Relaxed crystal structures

KBaPS4 (Pnma), relaxed in r2SCAN+rVV10:
{"group": "Pnma", "cell": {"a": 11.662, "b": 6.667, "c": 9.852}, "sites": [["K", "4c", 0.1107, 0.25, 0.1674], ["Ba", "4c", 0.1449, 0.25, 0.6133], ["P", "4c", 0.3188, 0.25, 0.8973], ["S", "4c", 0.4155, 0.25, 0.0719], ["S", "4c", 0.4157, 0.25, 0.7238], ["S", "8d", 0.2168, 0.002, 0.8927]]}

Ba2SiO4 (Pnma), relaxed in r2SCAN+rVV10:
{"group": "Pnma", "cell": {"a": 7.499, "b": 5.767, "c": 10.186}, "sites": [["Ba", "4c", 0.0102, 0.25, 0.1936], ["Ba", "4c", 0.3399, 0.25, 0.9136], ["Si", "4c", 0.2711, 0.25, 0.5793], ["O", "4c", 0.1943, 0.25, 0.4279], ["O", "4c", 0.4883, 0.25, 0.5856], ["O", "8d", 0.191, 0.018, 0.6498]]}

TlBaVO4 (Pnma), relaxed in r2SCAN+rVV10:
{"group": "Pnma", "cell": {"a": 7.872, "b": 5.847, "c": 10.374}, "sites": [["Tl", "4c", 0.1675, 0.25, 0.0743], ["Ba", "4c", 0.4938, 0.25, 0.798], ["V", "4c", 0.2228, 0.25, 0.4198], ["O", "4c", 0.006, 0.25, 0.4245], ["O", "4c", 0.2943, 0.25, 0.5763], ["O", "8d", 0.2097, 0.5056, 0.8449]]}

Ba2PdH4 (Pnma), relaxed in r2SCAN+rVV10:
{"group": "Pnma", "cell": {"a": 7.992, "b": 5.738, "c": 10.121}, "sites": [["Ba", "4c", 0.0141, 0.25, 0.1671], ["Ba", "4c", 0.353, 0.25, 0.9029], ["Pd", "4c", 0.2594, 0.25, 0.5798], ["H", "4c", 0.1702, 0.25, 0.4188], ["H", "4c", 0.4777, 0.25, 0.6131], ["H", "8d", 0.1778, 0.5058, 0.6565]]}

KBaPSe4 (Pnma), relaxed in r2SCAN+rVV10:
{"group": "Pnma", "cell": {"a": 12.119, "b": 6.987, "c": 10.219}, "sites": [["K", "4c", 0.1211, 0.25, 0.1683], ["Ba", "4c", 0.1448, 0.25, 0.6156], ["P", "4c", 0.3206, 0.25, 0.897], ["Se", "4c", 0.4202, 0.25, 0.0788], ["Se", "4c", 0.4189, 0.25, 0.7154], ["Se", "8d", 0.2142, 0.5043, 0.893]]}

Ba2TiS4 (Pnma), relaxed in r2SCAN+rVV10:
{"group": "Pnma", "cell": {"a": 9.083, "b": 6.815, "c": 12.329}, "sites": [["Ba", "4c", 0.0246, 0.25, 0.1734], ["Ba", "4c", 0.367, 0.25, 0.9168], ["Ti", "4c", 0.2721, 0.25, 0.5737], ["S", "4c", 0.0187, 0.25, 0.9067], ["S", "4c", 0.1927, 0.25, 0.4009], ["S", "8d", 0.1672, 0.5096, 0.6503]]}

RbBaPS4 (Pnma), relaxed in r2SCAN+rVV10:
{"group": "Pnma", "cell": {"a": 11.433, "b": 6.711, "c": 10.051}, "sites": [["Rb", "4c", 0.0853, 0.25, 0.1558], ["Ba", "4c", 0.1496, 0.25, 0.6041], ["P", "4c", 0.3153, 0.25, 0.892], ["S", "4c", 0.4095, 0.25, 0.0658], ["S", "4c", 0.4202, 0.25, 0.7266], ["S", "8d", 0.213, 0.0018, 0.8831]]}

KBaNbS4 (Pnma), relaxed in r2SCAN+rVV10:
{"group": "Pnma", "cell": {"a": 9.184, "b": 6.949, "c": 12.521}, "sites": [["K", "4c", 0.136, 0.25, 0.0823], ["Ba", "4c", 0.4749, 0.25, 0.8253], ["Nb", "4c", 0.2326, 0.25, 0.4239], ["S", "4c", 0.305, 0.25, 0.5976], ["S", "4c", 0.4849, 0.25, 0.0875], ["S", "8d", 0.1732, 0.0109, 0.8426]]}

KBaPO4 (Pnma), relaxed in r2SCAN+rVV10:
{"group": "Pnma", "cell": {"a": 7.657, "b": 5.629, "c": 9.946}, "sites": [["K", "4c", 0.1603, 0.25, 0.0869], ["Ba", "4c", 0.4881, 0.25, 0.8065], ["P", "4c", 0.2374, 0.25, 0.4182], ["O", "4c", 0.0351, 0.25, 0.4137], ["O", "4c", 0.3014, 0.25, 0.5661], ["O", "8d", 0.1938, 0.525, 0.8473]]}

KBaVO4 (Pnma), relaxed in r2SCAN+rVV10:
{"group": "Pnma", "cell": {"a": 7.727, "b": 5.836, "c": 10.327}, "sites": [["K", "4c", 0.1594, 0.25, 0.0796], ["Ba", "4c", 0.4898, 0.25, 0.8062], ["V", "4c", 0.2326, 0.25, 0.4185], ["O", "4c", 0.0119, 0.25, 0.4208], ["O", "4c", 0.3064, 0.25, 0.5753], ["O", "8d", 0.1963, 0.5089, 0.8415]]}
